Relaxed structures: I4/mcm W5Si3(101) on I-42d CuBS2(101)

2 cells of W5Si3(101) on 4 of CuBS2(101), with [010] along [010]; the film is strained by +3.7% and −4.6% in the plane and +0.8% along its normal. The learned potential PET-MAD placed the film on the substrate, for up to three pairs of terminations. DFT then relaxed up to 6 Å on each side of the interface, with the rest of the substrate held and the rest of the film rigid, and the same atoms of each slab alone.

The interface (40 B, 40 Cu, 80 S, 36 Si and 60 W atoms), relaxed in r2SCAN+rVV10:
256
Lattice="-9.9487 0 0 0 -10.2938 0 0 0 48" pbc="T T F"
S -8.737 -7.147 6.849
S -3.763 -7.147 6.849
S -6.25 -2 6.849
S -1.276 -2 6.849
S -6.483 -9.229 7.478
S -1.509 -9.229 7.478
S -8.97 -4.083 7.478
S -3.996 -4.083 7.478
B -9.681 -5.791 7.666
B -4.706 -5.791 7.666
B -7.193 -0.644 7.666
B -2.219 -0.644 7.666
B -7.485 -7.732 8.154
B -2.511 -7.732 8.154
B -4.998 -2.586 8.154
B -0.024 -2.586 8.154
S -6.295 -6.141 8.496
S -1.321 -6.141 8.496
S -8.783 -0.995 8.496
S -3.808 -0.995 8.496
Cu -5.037 -9.566 9.224
Cu -0.063 -9.566 9.224
Cu -7.524 -4.419 9.224
Cu -2.55 -4.419 9.224
S -8.433 -8.053 9.812
S -3.459 -8.053 9.812
S -5.946 -2.906 9.812
S -0.972 -2.906 9.812
Cu -9.942 -6.439 10.306
Cu -4.967 -6.439 10.306
Cu -7.454 -1.292 10.306
Cu -2.48 -1.292 10.306
S -6.221 -9.869 11.119
S -1.247 -9.869 11.119
S -8.708 -4.722 11.119
S -3.734 -4.722 11.119
B -7.465 -8.421 11.438
B -2.49 -8.421 11.438
B -4.977 -3.274 11.438
B -0.003 -3.274 11.438
S -6.481 -6.826 11.973
S -1.507 -6.826 11.973
S -8.968 -1.679 11.973
S -3.994 -1.679 11.973
B -7.462 -5.239 12.518
B -2.487 -5.239 12.518
B -4.974 -0.092 12.518
B 0 -0.092 12.518
S -8.705 -8.926 12.832
S -3.731 -8.926 12.832
S -6.218 -3.779 12.832
S -1.244 -3.779 12.832
Cu -4.974 -7.211 13.606
Cu 0 -7.211 13.606
Cu -7.462 -2.064 13.606
Cu -2.487 -2.064 13.606
S -8.442 -5.624 14.151
S -3.468 -5.624 14.151
S -5.955 -0.477 14.151
S -0.981 -0.477 14.151
Cu -7.462 -9.184 14.695
Cu -2.487 -9.184 14.695
Cu -4.974 -4.037 14.695
Cu 0 -4.037 14.695
S -6.218 -7.47 15.47
S -1.244 -7.47 15.47
S -8.705 -2.323 15.47
S -3.731 -2.323 15.47
B -7.462 -6.009 15.784
B -2.487 -6.009 15.784
B -4.974 -0.863 15.784
B 0 -0.863 15.784
S -8.968 -9.569 16.328
S -3.994 -9.569 16.328
S -6.481 -4.422 16.328
S -1.507 -4.422 16.328
B -4.974 -7.982 16.872
B 0 -7.982 16.872
B -7.462 -2.835 16.872
B -2.487 -2.835 16.872
S -8.705 -6.522 17.187
S -3.731 -6.522 17.187
S -6.218 -1.375 17.187
S -1.244 -1.375 17.187
Cu -7.462 -9.954 17.961
Cu -2.487 -9.954 17.961
Cu -4.974 -4.808 17.961
Cu 0 -4.808 17.961
S -5.955 -8.367 18.506
S -0.981 -8.367 18.506
S -8.442 -3.22 18.506
S -3.468 -3.22 18.506
Cu -7.462 -6.78 19.05
Cu -2.487 -6.78 19.05
Cu -4.974 -1.633 19.05
Cu 0 -1.633 19.05
S -8.705 -10.213 19.825
S -3.731 -10.213 19.825
S -6.218 -5.066 19.825
S -1.244 -5.066 19.825
B -4.974 -8.753 20.139
B 0 -8.753 20.139
B -7.462 -3.606 20.139
B -2.487 -3.606 20.139
S -8.968 -7.165 20.683
S -3.994 -7.165 20.683
S -6.481 -2.018 20.683
S -1.507 -2.018 20.683
B -4.974 -5.578 21.227
B 0 -5.578 21.227
B -7.462 -0.431 21.227
B -2.487 -0.431 21.227
S -6.218 -9.265 21.542
S -1.244 -9.265 21.542
S -8.705 -4.118 21.542
S -3.731 -4.118 21.542
Cu -7.462 -7.551 22.316
Cu -2.487 -7.551 22.316
Cu -4.974 -2.404 22.316
Cu 0 -2.404 22.316
S -5.961 -5.954 22.86
S -1.006 -5.961 22.853
S -8.42 -0.827 22.88
S -3.471 -0.79 22.858
Cu -0.026 -9.564 23.403
Cu -7.44 -4.375 23.395
Cu -5.067 -9.545 23.471
Cu -2.558 -4.402 23.454
S -8.742 -7.845 24.115
S -3.794 -7.801 24.109
S -1.252 -2.685 24.098
S -6.185 -2.676 24.222
B -0.043 -6.387 24.481
B -5.033 -6.349 24.517
B -7.44 -1.219 24.523
B -2.439 -1.178 24.454
S -8.947 -4.831 24.981
S -1.513 -9.896 25.064
S -6.501 -9.957 25.205
S -4.012 -4.777 25.159
B -9.943 -3.228 25.441
B -2.596 -8.307 25.548
B -4.849 -3.062 25.55
B -7.555 -8.335 25.574
S -6.375 -6.812 25.89
S -1.363 -6.845 25.89
S -8.695 -1.802 25.877
S -3.599 -1.682 25.86
Cu -0.254 -0.04 26.867
S -3.86 -8.525 26.968
Cu -8.121 -5.355 27.029
S -0.863 -3.719 27.043
Cu -5.01 -0.173 26.974
S -8.776 -8.462 27.082
Cu -3.008 -5.415 27.108
S -5.299 -3.017 27.577
Cu -7.544 -2.902 27.569
Cu -5.47 -6.907 28.06
Cu -0.896 -6.264 28.167
Cu -0.958 -1.947 28.278
Si -1.795 -10.236 28.878
W -3.767 -1.64 28.949
W -8.517 -7.022 29.044
Si -6.896 -5.135 29.011
Si -3.208 -6.74 29.091
W -9.252 -9.643 29.227
W -9.387 -4.124 29.201
Si -8.568 -1.671 29.201
W -4.152 -9.334 29.287
W -4.398 -4.557 29.27
Si -6.733 -9.012 29.576
Si -1.949 -3.861 29.666
W -1.417 -8.098 30.146
W -6.469 -2.944 30.102
W -5.782 -6.866 30.64
Si -0.278 -6.006 30.766
W -0.891 -1.699 30.78
Si -5.295 -0.887 30.87
W -3.632 -2.78 31.304
Si -3.621 -7.96 31.388
W -8.572 -7.916 31.364
Si -8.652 -2.839 31.389
W -7.819 -0.486 31.374
W -2.821 -5.652 31.457
W -7.837 -5.207 31.527
W -2.867 -0.06 31.542
Si -0.285 -9.855 31.813
Si -5.288 -4.732 31.78
W -5.833 -9.133 32.151
W -0.869 -4.045 32.168
W -1.365 -7.88 32.899
W -6.377 -2.742 32.869
Si -6.908 -7.104 33.217
Si -1.952 -1.983 33.239
W -4.418 -6.664 33.531
W -9.386 -1.526 33.531
W -8.555 -9.001 33.617
Si -3.618 -9.023 33.616
Si -8.592 -3.889 33.611
W -3.628 -3.848 33.584
W -9.348 -6.27 33.747
W -4.399 -1.103 33.702
Si -1.96 -5.781 34.013
Si -6.935 -0.635 33.992
W -1.4 -10.152 34.41
W -6.374 -5.005 34.41
W -5.837 -8.949 35.04
W -0.863 -3.802 35.04
Si -0.3 -8.163 35.457
Si -5.275 -3.016 35.457
W -2.835 -7.719 35.714
W -7.809 -2.572 35.714
W -8.587 -10.088 35.83
Si -3.625 -10.086 35.831
Si -8.599 -4.939 35.831
W -3.613 -4.941 35.83
W -7.808 -7.31 35.947
W -2.834 -2.163 35.947
Si -5.268 -6.841 36.179
Si -0.293 -1.694 36.179
W -0.867 -6.064 36.585
W -5.842 -0.918 36.585
W -1.387 -9.984 37.214
W -6.361 -4.837 37.214
Si -6.931 -9.216 37.635
Si -1.957 -4.069 37.635
W -4.376 -8.763 37.872
W -9.351 -3.616 37.872
Si -8.577 -6.011 38.008
Si -3.602 -0.864 38.008
W -3.642 -6.007 38.09
W -8.616 -0.86 38.09
W -9.329 -8.35 38.21
W -4.354 -3.203 38.21
Si -1.955 -7.885 38.34
Si -6.929 -2.738 38.34
W -6.323 -7.106 38.767
W -1.349 -1.959 38.767
W -0.866 -5.87 39.374
W -5.841 -0.723 39.374
W -2.737 -9.842 39.924
W -7.711 -4.696 39.924
Si -0.154 -10.216 40.01
Si -5.128 -5.069 40.01
W -7.701 -9.234 40.217
W -2.727 -4.087 40.217
W -3.573 -7.113 40.353
W -8.548 -1.966 40.353
Si -8.766 -6.95 40.538
Si -3.792 -1.804 40.538
Si -5.13 -9.053 40.741
Si -0.156 -3.906 40.741
W -1.115 -8.02 40.79
W -6.089 -2.873 40.79
W -6.368 -6.949 41.218
W -1.393 -1.802 41.218

The strained slab of I4/mcm W5Si3(101) alone (36 Si and 60 W atoms), relaxed in r2SCAN+rVV10:
96
Lattice="-9.9487 0 0 0 -10.2938 0 0 0 25.6" pbc="T T F"
Si -1.898 -10.248 6.617
Si -6.872 -5.1 6.617
Si -3.54 -6.837 6.832
Si -8.514 -1.69 6.832
W -8.649 -6.868 6.902
W -3.676 -1.72 6.902
W -9.38 -9.633 7.119
W -4.406 -4.486 7.119
Si -6.842 -8.94 7.19
Si -1.868 -3.793 7.191
W -4.232 -9.3 7.268
W -9.206 -4.152 7.268
W -1.464 -8.068 7.849
W -6.438 -2.921 7.849
W -5.833 -6.829 8.275
W -0.858 -1.682 8.275
Si -0.352 -6.006 8.575
Si -5.326 -0.859 8.576
W -8.556 -7.892 9.092
W -2.822 -5.602 9.093
W -3.581 -2.745 9.092
W -7.796 -0.455 9.092
Si -3.662 -7.902 9.175
Si -8.636 -2.755 9.175
W -7.822 -5.17 9.28
W -2.848 -0.023 9.28
Si -0.307 -9.874 9.553
Si -5.281 -4.727 9.553
W -5.864 -9.118 9.893
W -0.889 -3.971 9.893
W -1.391 -7.872 10.593
W -6.365 -2.725 10.593
Si -6.919 -7.096 10.974
Si -1.945 -1.95 10.974
W -4.428 -6.633 11.247
W -9.403 -1.486 11.247
W -8.594 -8.98 11.348
W -3.62 -3.833 11.348
Si -3.634 -9 11.359
Si -8.609 -3.853 11.359
W -9.369 -6.233 11.456
W -4.395 -1.087 11.455
Si -1.966 -5.758 11.725
Si -6.94 -0.611 11.725
W -1.41 -10.127 12.146
W -6.385 -4.98 12.146
W -5.847 -8.923 12.777
W -0.873 -3.776 12.777
Si -0.311 -8.138 13.193
Si -5.285 -2.991 13.193
W -2.845 -7.694 13.451
W -7.82 -2.547 13.451
W -8.598 -10.062 13.566
Si -3.635 -10.061 13.567
Si -8.609 -4.914 13.567
W -3.623 -4.915 13.566
W -7.818 -7.284 13.684
W -2.844 -2.137 13.684
Si -5.278 -6.816 13.916
Si -0.304 -1.669 13.916
W -0.878 -6.039 14.322
W -5.852 -0.892 14.322
W -1.397 -9.958 14.95
W -6.372 -4.811 14.95
Si -6.941 -9.191 15.371
Si -1.967 -4.044 15.371
W -4.386 -8.738 15.608
W -9.361 -3.591 15.608
Si -8.587 -5.985 15.744
Si -3.613 -0.838 15.744
W -3.652 -5.981 15.826
W -8.627 -0.834 15.826
W -9.339 -8.325 15.946
W -4.365 -3.178 15.946
Si -1.965 -7.859 16.077
Si -6.939 -2.712 16.077
W -6.333 -7.08 16.503
W -1.359 -1.933 16.503
W -0.877 -5.844 17.11
W -5.851 -0.698 17.11
Si -0.164 -10.191 17.746
W -2.747 -9.817 17.66
Si -5.138 -5.044 17.746
W -7.721 -4.67 17.66
W -7.712 -9.208 17.953
W -2.737 -4.061 17.953
W -3.584 -7.088 18.09
W -8.558 -1.941 18.09
Si -8.777 -6.925 18.274
Si -3.802 -1.778 18.274
Si -5.14 -9.028 18.477
W -1.125 -7.995 18.526
Si -0.166 -3.881 18.477
W -6.1 -2.848 18.526
W -6.378 -6.923 18.954
W -1.404 -1.777 18.954
